Relaxed structures: P3121 BeF2(10-10) on Pnma Ca2GeO4(100)

3 cells of BeF2(10-10) on 2 of Ca2GeO4(100), with [0001] along [001]; the film is strained by +2.8% and −2.2% in the plane and −0.1% along its normal. The learned potential PET-MAD placed the film on the substrate, for up to three pairs of terminations. DFT then relaxed up to 6 Å on each side of the interface, with the rest of the substrate held and the rest of the film rigid, and the same atoms of each slab alone.

The interface (45 Be, 32 Ca, 90 F, 16 Ge and 64 O atoms), relaxed in r2SCAN+rVV10:
247
Lattice="5.2371 0 0 0 13.5384 0 0 0 56" pbc="T T F"
Ca 2.791 1.692 7.162
Ca 2.791 8.462 7.162
O 3.718 3.599 7.544
O 3.717 6.556 7.547
O 3.718 10.368 7.544
O 3.717 13.325 7.547
Ge 3.054 5.076 8.252
Ge 3.054 11.845 8.252
O 1.338 5.077 8.451
O 1.338 11.846 8.451
O 1.485 1.69 8.856
O 1.485 8.459 8.856
Ca 0.047 3.427 9.355
Ca 0.047 6.723 9.36
Ca 0.047 10.196 9.355
Ca 0.047 13.492 9.36
O 3.817 5.074 9.88
O 3.817 11.843 9.88
O 4.006 1.692 10.368
O 4.006 8.461 10.368
Ge 2.271 1.691 10.485
Ge 2.271 8.46 10.485
O 1.504 0.299 11.236
O 1.502 3.083 11.235
O 1.504 7.068 11.236
O 1.502 9.852 11.235
Ca 2.599 5.076 11.819
Ca 2.599 11.845 11.819
Ca 5.195 1.692 12.5
Ca 5.195 8.461 12.5
O 4.105 3.677 13.142
O 4.105 6.477 13.142
O 4.105 10.446 13.142
O 4.105 13.246 13.142
Ge 4.877 5.077 13.912
Ge 4.877 11.846 13.912
O 1.386 5.077 13.951
O 1.386 11.846 13.951
O 1.111 1.692 14.478
O 1.111 8.461 14.478
Ca 2.619 0 15.006
Ca 2.619 3.385 15.006
Ca 2.619 6.769 15.006
Ca 2.619 10.154 15.006
O 4.126 5.077 15.534
O 4.126 11.846 15.534
Ge 0.36 1.692 16.1
O 3.851 1.692 16.06
Ge 0.36 8.461 16.1
O 3.851 8.461 16.06
O 1.132 0.292 16.87
O 1.132 3.092 16.87
O 1.132 7.061 16.87
O 1.132 9.861 16.87
Ca 0.042 5.077 17.511
Ca 0.042 11.846 17.511
Ca 2.66 1.692 18.177
Ca 2.66 8.461 18.177
O 3.75 3.677 18.819
O 3.75 6.477 18.819
O 3.75 10.446 18.819
O 3.75 13.246 18.819
O 1.232 5.077 19.628
Ge 2.979 5.077 19.589
O 1.232 11.846 19.628
Ge 2.979 11.846 19.589
O 1.508 1.692 20.155
O 1.508 8.461 20.155
Ca 0 0 20.683
Ca 0 3.385 20.683
Ca 0 6.769 20.683
Ca 0 10.154 20.683
O 3.729 5.077 21.211
O 3.729 11.846 21.211
O 4.005 1.692 21.738
O 4.005 8.461 21.738
Ge 2.258 1.692 21.777
Ge 2.258 8.461 21.777
O 1.487 0.292 22.547
O 1.487 3.092 22.547
O 1.487 7.061 22.547
O 1.487 9.861 22.547
Ca 2.577 5.077 23.188
Ca 2.577 11.846 23.188
Ca 5.196 8.436 23.843
Ca 5.219 1.665 23.882
O 4.151 10.448 24.367
O 4.11 3.652 24.487
O 4.095 6.44 24.484
O 4.119 13.255 24.477
Ge 4.88 5.056 25.233
Ge 4.911 11.827 25.164
O 1.381 5.042 25.32
O 1.414 11.877 25.263
O 1.159 8.361 25.79
O 1.157 1.685 25.967
Ca 2.639 3.354 26.312
Ca 2.635 10.104 26.265
Ca 2.625 6.756 26.385
Ca 2.689 13.484 26.447
O 4.153 11.765 26.756
O 4.124 5.037 26.859
O 3.878 8.433 27.194
O 3.868 1.728 27.254
Ge 0.348 8.55 27.369
Ge 0.317 1.714 27.517
O 1.064 9.999 27.981
O 0.985 7.113 28.265
O 1.013 0.298 28.358
O 0.939 3.163 28.417
Ca 5.215 11.782 28.706
Ca 4.935 5.191 28.855
F 3.27 12.917 28.918
Be 2.173 0.26 29.467
F 2.916 6.081 29.458
Be 1.778 7.109 29.618
F 2.584 1.71 29.849
Be 1.415 2.718 29.866
F 2.198 8.275 30.539
F 0.161 2.083 30.598
F 0.475 6.44 30.651
F 0.124 11.057 30.724
F 1.942 3.862 30.805
F 1.822 13.127 30.869
F 4.272 4.623 31.47
F 4.18 0.09 31.658
F 4.274 9.092 31.757
Be 4.736 1.51 31.875
Be 4.806 6.068 31.87
Be 2.978 8.293 31.889
Be 4.663 10.585 31.934
Be 3.002 3.808 31.957
Be 2.874 12.815 31.979
F 3.3 11.345 32.121
F 3.508 6.845 32.163
F 3.529 2.405 32.288
F 0.573 1.531 32.989
F 0.48 6.055 33.089
F 2.122 8.81 33.074
F 2.357 4.361 33.234
F 0.367 10.685 33.169
F 2.303 13.248 33.342
Be 1.193 0.542 34.003
Be 1.208 5.061 34.006
Be 1.135 9.626 33.973
F 0.134 4.067 34.519
F 0.092 8.613 34.532
F 0.066 13.165 34.533
F 1.861 1.316 35.16
F 1.861 5.829 35.16
F 1.861 10.342 35.16
F 4.225 2.127 35.648
F 4.225 6.64 35.648
F 4.225 11.152 35.648
Be 4.792 3.544 35.856
Be 4.792 8.056 35.856
Be 4.792 12.569 35.856
Be 3.034 1.288 36.179
Be 3.034 5.801 36.179
Be 3.034 10.314 36.179
F 3.596 4.381 36.381
F 3.596 8.893 36.381
F 3.596 13.406 36.381
F 0.726 3.574 36.878
F 0.726 8.087 36.878
F 0.726 12.6 36.878
F 2.476 1.82 37.514
F 2.476 6.333 37.514
F 2.476 10.846 37.514
Be 1.297 2.696 38.013
Be 1.297 7.209 38.013
Be 1.297 11.722 38.013
F 0.125 1.808 38.512
F 0.125 6.321 38.512
F 0.125 10.834 38.512
F 1.861 3.572 39.152
F 1.861 8.085 39.152
F 1.861 12.598 39.152
F 4.225 4.383 39.641
F 4.225 8.896 39.641
F 4.225 13.409 39.641
Be 4.792 1.287 39.848
Be 4.792 5.8 39.848
Be 4.792 10.313 39.848
Be 3.034 3.545 40.171
Be 3.034 8.057 40.171
Be 3.034 12.57 40.171
F 3.596 2.124 40.373
F 3.596 6.637 40.373
F 3.596 11.15 40.373
F 0.726 1.318 40.87
F 0.726 5.831 40.87
F 0.726 10.344 40.87
F 2.476 4.077 41.507
F 2.476 8.59 41.507
F 2.476 13.102 41.507
Be 1.297 0.44 42.005
Be 1.297 4.952 42.005
Be 1.297 9.465 42.005
F 0.125 4.065 42.504
F 0.125 8.577 42.504
F 0.125 13.09 42.504
F 1.861 1.316 43.145
F 1.861 5.829 43.145
F 1.861 10.342 43.145
F 4.225 2.127 43.633
F 4.225 6.64 43.633
F 4.225 11.152 43.633
Be 4.798 3.545 43.845
Be 4.798 8.058 43.845
Be 4.798 12.571 43.845
Be 3.031 1.289 44.163
Be 3.031 5.802 44.163
Be 3.031 10.315 44.163
F 3.603 4.385 44.375
F 3.603 8.897 44.375
F 3.603 13.41 44.375
F 0.726 3.585 44.871
F 0.726 8.098 44.871
F 0.726 12.611 44.871
F 2.45 1.806 45.497
F 2.45 6.319 45.497
F 2.45 10.831 45.497
Be 1.271 2.686 46.008
Be 1.271 7.198 46.008
Be 1.271 11.711 46.008
F 0.087 1.879 46.53
F 0.087 6.392 46.53
F 0.087 10.905 46.53
F 1.936 3.577 47.117
F 1.936 8.09 47.117
F 1.936 12.603 47.117
F 4.281 4.454 47.685
F 4.281 8.967 47.685
F 4.281 13.48 47.685
Be 3.228 3.437 47.84
Be 3.228 7.95 47.84
Be 3.228 12.463 47.84
Be 4.987 1.335 47.993
Be 4.987 5.848 47.993
Be 4.987 10.361 47.993
F 3.699 2.185 48.452
F 3.699 6.698 48.452
F 3.699 11.211 48.452
F 0.902 1.344 48.846
F 0.902 5.857 48.846
F 0.902 10.37 48.846

The strained slab of P3121 BeF2(10-10) alone (45 Be and 90 F atoms), relaxed in r2SCAN+rVV10:
135
Lattice="5.2371 0 0 0 13.5384 0 0 0 33.6" pbc="T T F"
F 2.515 1.44 7.328
F 2.519 5.95 7.337
F 2.515 10.47 7.325
Be 1.552 2.233 7.97
Be 1.554 6.746 7.974
Be 1.552 11.262 7.969
F 0.11 1.841 8.201
F 0.111 6.354 8.201
F 0.111 10.868 8.2
F 1.935 3.452 8.793
F 1.936 7.968 8.793
F 1.935 12.48 8.793
F 4.277 4.341 9.36
F 4.277 8.854 9.36
F 4.276 13.367 9.36
Be 4.779 1.265 9.521
Be 4.779 5.778 9.521
Be 4.78 10.292 9.52
Be 3.076 3.513 9.849
Be 3.077 8.027 9.849
Be 3.076 12.539 9.849
F 3.609 2.086 10.103
F 3.609 6.6 10.102
F 3.608 11.112 10.101
F 0.752 1.308 10.52
F 0.751 5.821 10.521
F 0.751 10.334 10.521
F 2.468 4.057 11.158
F 2.468 8.571 11.159
F 2.468 13.083 11.159
Be 1.303 0.429 11.669
Be 1.303 4.942 11.669
Be 1.303 9.454 11.669
F 0.124 4.068 12.176
F 0.124 8.581 12.175
F 0.124 13.094 12.176
F 1.874 1.296 12.814
F 1.874 5.809 12.814
F 1.874 10.321 12.814
F 4.238 2.107 13.302
F 4.238 6.619 13.302
F 4.238 11.132 13.302
Be 4.804 3.523 13.51
Be 4.804 8.036 13.51
Be 4.804 12.549 13.51
Be 3.046 1.268 13.832
Be 3.046 5.781 13.832
Be 3.046 10.294 13.832
F 3.608 4.361 14.035
F 3.608 8.873 14.035
F 3.608 13.386 14.035
F 0.739 3.554 14.531
F 0.739 8.067 14.531
F 0.739 12.58 14.531
F 2.488 1.8 15.168
F 2.488 6.313 15.168
F 2.488 10.826 15.168
Be 1.309 2.676 15.667
Be 1.309 7.189 15.667
Be 1.309 11.701 15.667
F 0.138 1.788 16.165
F 0.138 6.301 16.165
F 0.138 10.814 16.165
F 1.874 3.552 16.806
F 1.874 8.065 16.806
F 1.874 12.578 16.806
F 4.238 4.363 17.294
F 4.238 8.876 17.294
F 4.238 13.389 17.294
Be 4.804 1.267 17.502
Be 4.804 5.78 17.502
Be 4.804 10.293 17.502
Be 3.046 3.524 17.824
Be 3.046 8.037 17.824
Be 3.046 12.55 17.824
F 3.608 2.104 18.027
F 3.608 6.617 18.027
F 3.608 11.13 18.027
F 0.739 1.298 18.523
F 0.739 5.811 18.523
F 0.739 10.323 18.523
F 2.488 4.057 19.16
F 2.488 8.569 19.16
F 2.488 13.082 19.16
Be 1.309 0.419 19.659
Be 1.309 4.932 19.659
Be 1.309 9.445 19.659
F 0.138 4.044 20.157
F 0.138 8.557 20.157
F 0.138 13.07 20.157
F 1.874 1.296 20.798
F 1.874 5.809 20.798
F 1.874 10.321 20.798
F 4.238 2.107 21.286
F 4.238 6.619 21.286
F 4.238 11.132 21.286
Be 4.81 3.525 21.498
Be 4.81 8.038 21.498
Be 4.81 12.551 21.498
Be 3.044 1.269 21.816
Be 3.044 5.782 21.816
Be 3.044 10.295 21.816
F 3.615 4.364 22.028
F 3.615 8.877 22.028
F 3.615 13.39 22.028
F 0.739 3.565 22.524
F 0.739 8.078 22.524
F 0.739 12.591 22.524
F 2.462 1.786 23.151
F 2.462 6.298 23.151
F 2.462 10.811 23.151
Be 1.284 2.665 23.662
Be 1.284 7.178 23.662
Be 1.284 11.691 23.662
F 0.1 1.859 24.183
F 0.1 6.372 24.183
F 0.1 10.885 24.183
F 1.948 3.557 24.77
F 1.948 8.07 24.77
F 1.948 12.583 24.77
F 4.293 4.434 25.338
F 4.293 8.946 25.338
F 4.293 13.459 25.338
Be 3.24 3.417 25.494
Be 3.24 7.929 25.494
Be 3.24 12.442 25.494
Be 4.999 1.315 25.646
Be 4.999 5.828 25.646
Be 4.999 10.34 25.646
F 3.711 2.165 26.106
F 3.711 6.678 26.106
F 3.711 11.191 26.106
F 0.914 1.324 26.5
F 0.914 5.837 26.5
F 0.914 10.35 26.5

The interface (45 Be, 32 Ca, 90 F, 16 Ge and 64 O atoms), relaxed in r2SCAN+rVV10:
247
Lattice="5.2371 0 0 0 13.5384 0 0 0 56" pbc="T T F"
Ca 2.791 1.692 7.078
Ca 2.791 8.462 7.078
O 3.718 3.599 7.46
O 3.717 6.556 7.463
O 3.718 10.368 7.46
O 3.717 13.325 7.463
Ge 3.054 5.076 8.168
Ge 3.054 11.845 8.168
O 1.338 5.077 8.367
O 1.338 11.846 8.367
O 1.485 1.69 8.771
O 1.485 8.459 8.771
Ca 0.047 3.427 9.271
Ca 0.047 6.723 9.275
Ca 0.047 10.196 9.271
Ca 0.047 13.492 9.275
O 3.817 5.074 9.796
O 3.817 11.843 9.796
O 4.006 1.692 10.283
O 4.006 8.461 10.283
Ge 2.271 1.691 10.401
Ge 2.271 8.46 10.401
O 1.504 0.299 11.152
O 1.502 3.083 11.151
O 1.504 7.068 11.152
O 1.502 9.852 11.151
Ca 2.599 5.076 11.735
Ca 2.599 11.845 11.735
Ca 5.195 1.692 12.416
Ca 5.195 8.461 12.416
O 4.105 3.677 13.057
O 4.105 6.477 13.057
O 4.105 10.446 13.057
O 4.105 13.246 13.057
Ge 4.877 5.077 13.828
Ge 4.877 11.846 13.828
O 1.386 5.077 13.867
O 1.386 11.846 13.867
O 1.111 1.692 14.393
O 1.111 8.461 14.393
Ca 2.619 0 14.921
Ca 2.619 3.385 14.921
Ca 2.619 6.769 14.921
Ca 2.619 10.154 14.921
O 4.126 5.077 15.449
O 4.126 11.846 15.449
Ge 0.36 1.692 16.015
O 3.851 1.692 15.976
Ge 0.36 8.461 16.015
O 3.851 8.461 15.976
O 1.132 0.292 16.785
O 1.132 3.092 16.785
O 1.132 7.061 16.785
O 1.132 9.861 16.785
Ca 0.042 5.077 17.427
Ca 0.042 11.846 17.427
Ca 2.66 1.692 18.093
Ca 2.66 8.461 18.093
O 3.75 3.677 18.735
O 3.75 6.477 18.735
O 3.75 10.446 18.735
O 3.75 13.246 18.735
O 1.232 5.077 19.544
Ge 2.979 5.077 19.505
O 1.232 11.846 19.544
Ge 2.979 11.846 19.505
O 1.508 1.692 20.071
O 1.508 8.461 20.071
Ca 0 0 20.598
Ca 0 3.385 20.598
Ca 0 6.769 20.598
Ca 0 10.154 20.598
O 3.729 5.077 21.126
O 3.729 11.846 21.126
Ge 2.258 1.692 21.692
O 4.005 1.692 21.653
Ge 2.258 8.461 21.692
O 4.005 8.461 21.653
O 1.487 0.292 22.462
O 1.487 3.092 22.462
O 1.487 7.061 22.462
O 1.487 9.861 22.462
Ca 2.577 5.077 23.104
Ca 2.577 11.846 23.104
Ca 5.2 1.703 23.783
Ca 5.222 8.421 23.798
O 4.111 3.686 24.337
O 4.134 10.435 24.323
O 4.128 13.216 24.333
O 4.079 6.498 24.401
Ge 4.845 5.084 25.138
Ge 4.918 11.825 25.068
O 1.348 5.098 25.156
O 1.414 11.822 25.262
O 1.125 1.518 25.788
O 1.116 8.572 25.854
Ca 2.704 0.007 26.225
Ca 2.563 3.357 26.197
Ca 2.709 10.089 26.187
Ca 2.58 6.754 26.357
O 4.024 5.036 26.716
O 4.172 11.813 26.686
O 3.84 1.689 27.043
O 3.844 8.497 27.198
Ge 0.289 1.807 27.339
Ge 0.304 8.339 27.426
O 1.011 3.278 27.881
O 0.935 6.826 27.969
O 0.801 0.472 28.454
O 0.941 9.686 28.499
Ca 0.101 11.804 28.49
Ca 5.073 5.02 28.637
F 3.353 12.095 29.296
F 3.49 6.472 29.532
F 3.863 3.28 29.567
Be 1.039 0.588 29.985
Be 1.214 9.394 30.021
F 1.578 7.951 30.407
F 1.277 12.565 30.432
F 2.277 1.393 30.525
Be 2.813 2.832 30.47
F 1.515 3.745 30.46
Be 2.666 11.833 30.605
Be 2.805 7.076 30.688
F 2.315 10.333 30.718
F 5.057 0.858 31.023
F 5.145 9.758 30.952
F 4.99 5.251 31.268
Be 1.202 4.759 31.508
F 2.219 5.83 31.612
F 3.678 7.84 31.742
F 3.485 12.45 31.785
F 3.381 3.296 32.008
Be 4.625 8.972 32.182
Be 4.548 13.519 32.207
Be 4.3 4.42 32.379
F 0.645 3.853 32.852
F 0.623 8.284 32.864
F 0.528 12.793 32.859
F 3.909 0.867 33.347
F 3.928 9.849 33.307
F 3.898 5.301 33.526
F 1.608 1.739 33.955
F 1.629 10.762 33.951
F 1.544 6.218 34.068
Be 1.108 3.14 34.239
Be 1.085 7.707 34.191
Be 1.069 12.186 34.159
Be 2.846 9.91 34.428
Be 2.826 0.87 34.45
Be 2.745 5.398 34.555
F 2.3 8.489 34.733
F 2.263 13.012 34.719
F 2.253 3.959 34.822
F 5.122 3.207 35.159
F 5.122 7.72 35.159
F 5.122 12.233 35.159
F 3.372 1.453 35.796
F 3.372 5.966 35.796
F 3.372 10.479 35.796
Be 4.551 2.329 36.295
Be 4.551 6.842 36.295
Be 4.551 11.354 36.295
F 0.485 1.441 36.794
F 0.485 5.954 36.794
F 0.485 10.467 36.794
F 3.986 3.205 37.434
F 3.986 7.718 37.434
F 3.986 12.231 37.434
F 1.623 4.016 37.922
F 1.623 8.529 37.922
F 1.623 13.041 37.922
Be 1.056 0.92 38.13
Be 1.056 5.433 38.13
Be 1.056 9.946 38.13
Be 2.815 3.177 38.453
Be 2.815 7.69 38.453
Be 2.815 12.203 38.453
F 2.252 1.757 38.655
F 2.252 6.27 38.655
F 2.252 10.783 38.655
F 5.122 0.951 39.152
F 5.122 5.464 39.152
F 5.122 9.976 39.152
F 3.372 3.709 39.788
F 3.372 8.222 39.788
F 3.372 12.735 39.788
Be 4.551 0.072 40.287
Be 4.551 4.585 40.287
Be 4.551 9.098 40.287
F 0.485 3.697 40.786
F 0.485 8.21 40.786
F 0.485 12.723 40.786
F 3.986 0.949 41.426
F 3.986 5.462 41.426
F 3.986 9.974 41.426
F 1.623 1.76 41.915
F 1.623 6.272 41.915
F 1.623 10.785 41.915
Be 1.056 3.176 42.122
Be 1.056 7.689 42.122
Be 1.056 12.202 42.122
Be 2.815 0.921 42.445
Be 2.815 5.434 42.445
Be 2.815 9.947 42.445
F 2.252 4.013 42.647
F 2.252 8.526 42.647
F 2.252 13.039 42.647
F 5.122 3.207 43.144
F 5.122 7.72 43.144
F 5.122 12.233 43.144
F 3.37 1.456 43.783
F 3.37 5.968 43.783
F 3.37 10.481 43.783
Be 4.539 2.345 44.285
Be 4.539 6.857 44.285
Be 4.539 11.37 44.285
F 0.454 1.465 44.831
F 0.454 5.978 44.831
F 0.454 10.49 44.831
F 3.971 3.244 45.41
F 3.971 7.756 45.41
F 3.971 12.269 45.41
F 1.602 4.018 45.885
F 1.602 8.531 45.885
F 1.602 13.044 45.885
Be 1.077 0.931 46.134
Be 1.077 5.444 46.134
Be 1.077 9.957 46.134
Be 2.792 3.199 46.427
Be 2.792 7.712 46.427
Be 2.792 12.225 46.427
F 2.275 1.768 46.616
F 2.275 6.281 46.616
F 2.275 10.794 46.616
F 5.197 0.882 47.218
F 5.197 5.395 47.218
F 5.197 9.908 47.218
F 3.365 3.764 47.751
F 3.365 8.276 47.751
F 3.365 12.789 47.751
Be 4.762 4.231 48.101
Be 4.762 8.744 48.101
Be 4.762 13.257 48.101
F 0.405 3.551 48.954
F 0.405 8.064 48.954
F 0.405 12.577 48.954

The strained slab of P3121 BeF2(10-10) alone (45 Be and 90 F atoms), relaxed in r2SCAN+rVV10:
135
Lattice="5.2371 0 0 0 13.5384 0 0 0 33.6" pbc="T T F"
F 4.162 12.63 7.043
F 4.144 2.967 7.065
F 1.989 4.526 7.249
F 4.141 7.609 7.179
F 1.75 8.698 7.413
F 1.689 13.405 7.445
Be 2.965 3.343 7.793
Be 2.966 12.516 7.83
Be 0.99 1.063 7.946
F 2.29 11.072 7.883
Be 2.995 7.851 8.003
Be 1.316 9.987 7.979
F 1.846 2.254 8.057
Be 1.326 5.519 8.109
F 2.209 6.595 8.593
F 5.224 5.404 8.747
F 0.11 10.132 8.847
F 5.059 1.019 8.861
F 3.303 3.845 9.287
F 3.331 8.649 9.33
F 3.262 12.833 9.374
Be 4.461 0.067 9.933
Be 4.505 4.582 9.879
Be 4.592 9.268 9.929
F 0.405 3.681 10.429
F 0.41 8.248 10.429
F 0.405 12.723 10.426
F 3.959 5.49 11.025
F 3.944 0.955 11.091
F 4.049 10.114 11.107
F 1.614 10.805 11.528
F 1.581 1.762 11.566
F 1.592 6.296 11.556
Be 1.014 12.213 11.749
Be 1.016 3.183 11.754
Be 1.024 7.717 11.75
Be 2.775 0.928 12.098
Be 2.799 5.456 12.067
Be 2.821 9.989 12.065
F 2.225 4.032 12.24
F 2.253 8.558 12.212
F 2.208 13.047 12.286
F 5.101 3.21 12.792
F 5.101 7.723 12.792
F 5.101 12.236 12.792
F 3.352 1.456 13.429
F 3.352 5.969 13.429
F 3.352 10.482 13.429
Be 4.531 2.332 13.928
Be 4.531 6.845 13.928
Be 4.531 11.358 13.928
F 0.465 1.444 14.426
F 0.465 5.957 14.426
F 0.465 10.47 14.426
F 3.966 3.208 15.067
F 3.966 7.721 15.067
F 3.966 12.234 15.067
F 1.602 4.019 15.555
F 1.602 8.532 15.555
F 1.602 13.045 15.555
Be 1.036 0.923 15.763
Be 1.036 5.436 15.763
Be 1.036 9.949 15.763
Be 2.794 3.181 16.085
Be 2.794 7.693 16.085
Be 2.794 12.206 16.085
F 2.232 1.76 16.288
F 2.232 6.273 16.288
F 2.232 10.786 16.288
F 5.101 0.954 16.784
F 5.101 5.467 16.784
F 5.101 9.98 16.784
F 3.352 3.713 17.421
F 3.352 8.226 17.421
F 3.352 12.738 17.421
Be 4.531 0.076 17.92
Be 4.531 4.588 17.92
Be 4.531 9.101 17.92
F 0.465 3.701 18.418
F 0.465 8.213 18.418
F 0.465 12.726 18.418
F 3.966 0.952 19.059
F 3.966 5.465 19.059
F 3.966 9.977 19.059
F 1.602 1.763 19.547
F 1.602 6.276 19.547
F 1.602 10.788 19.547
Be 1.036 3.18 19.755
Be 1.036 7.692 19.755
Be 1.036 12.205 19.755
Be 2.794 0.924 20.077
Be 2.794 5.437 20.077
Be 2.794 9.95 20.077
F 2.232 4.017 20.28
F 2.232 8.53 20.28
F 2.232 13.042 20.28
F 5.101 3.21 20.776
F 5.101 7.723 20.776
F 5.101 12.236 20.776
F 3.35 1.459 21.416
F 3.35 5.972 21.416
F 3.35 10.485 21.416
Be 4.518 2.348 21.917
Be 4.518 6.861 21.917
Be 4.518 11.373 21.917
F 0.433 1.468 22.464
F 0.433 5.981 22.464
F 0.433 10.493 22.464
F 3.951 3.247 23.042
F 3.951 7.76 23.042
F 3.951 12.273 23.042
F 1.582 4.021 23.518
F 1.582 8.534 23.518
F 1.582 13.047 23.518
Be 1.056 0.934 23.767
Be 1.056 5.447 23.767
Be 1.056 9.96 23.767
Be 2.772 3.202 24.06
Be 2.772 7.715 24.06
Be 2.772 12.228 24.06
F 2.254 1.772 24.248
F 2.254 6.285 24.248
F 2.254 10.797 24.248
F 5.177 0.885 24.851
F 5.177 5.398 24.851
F 5.177 9.911 24.851
F 3.344 3.767 25.384
F 3.344 8.28 25.384
F 3.344 12.793 25.384
Be 4.742 4.235 25.733
Be 4.742 8.748 25.733
Be 4.742 13.26 25.733
F 0.385 3.555 26.587
F 0.385 8.067 26.587
F 0.385 12.58 26.587
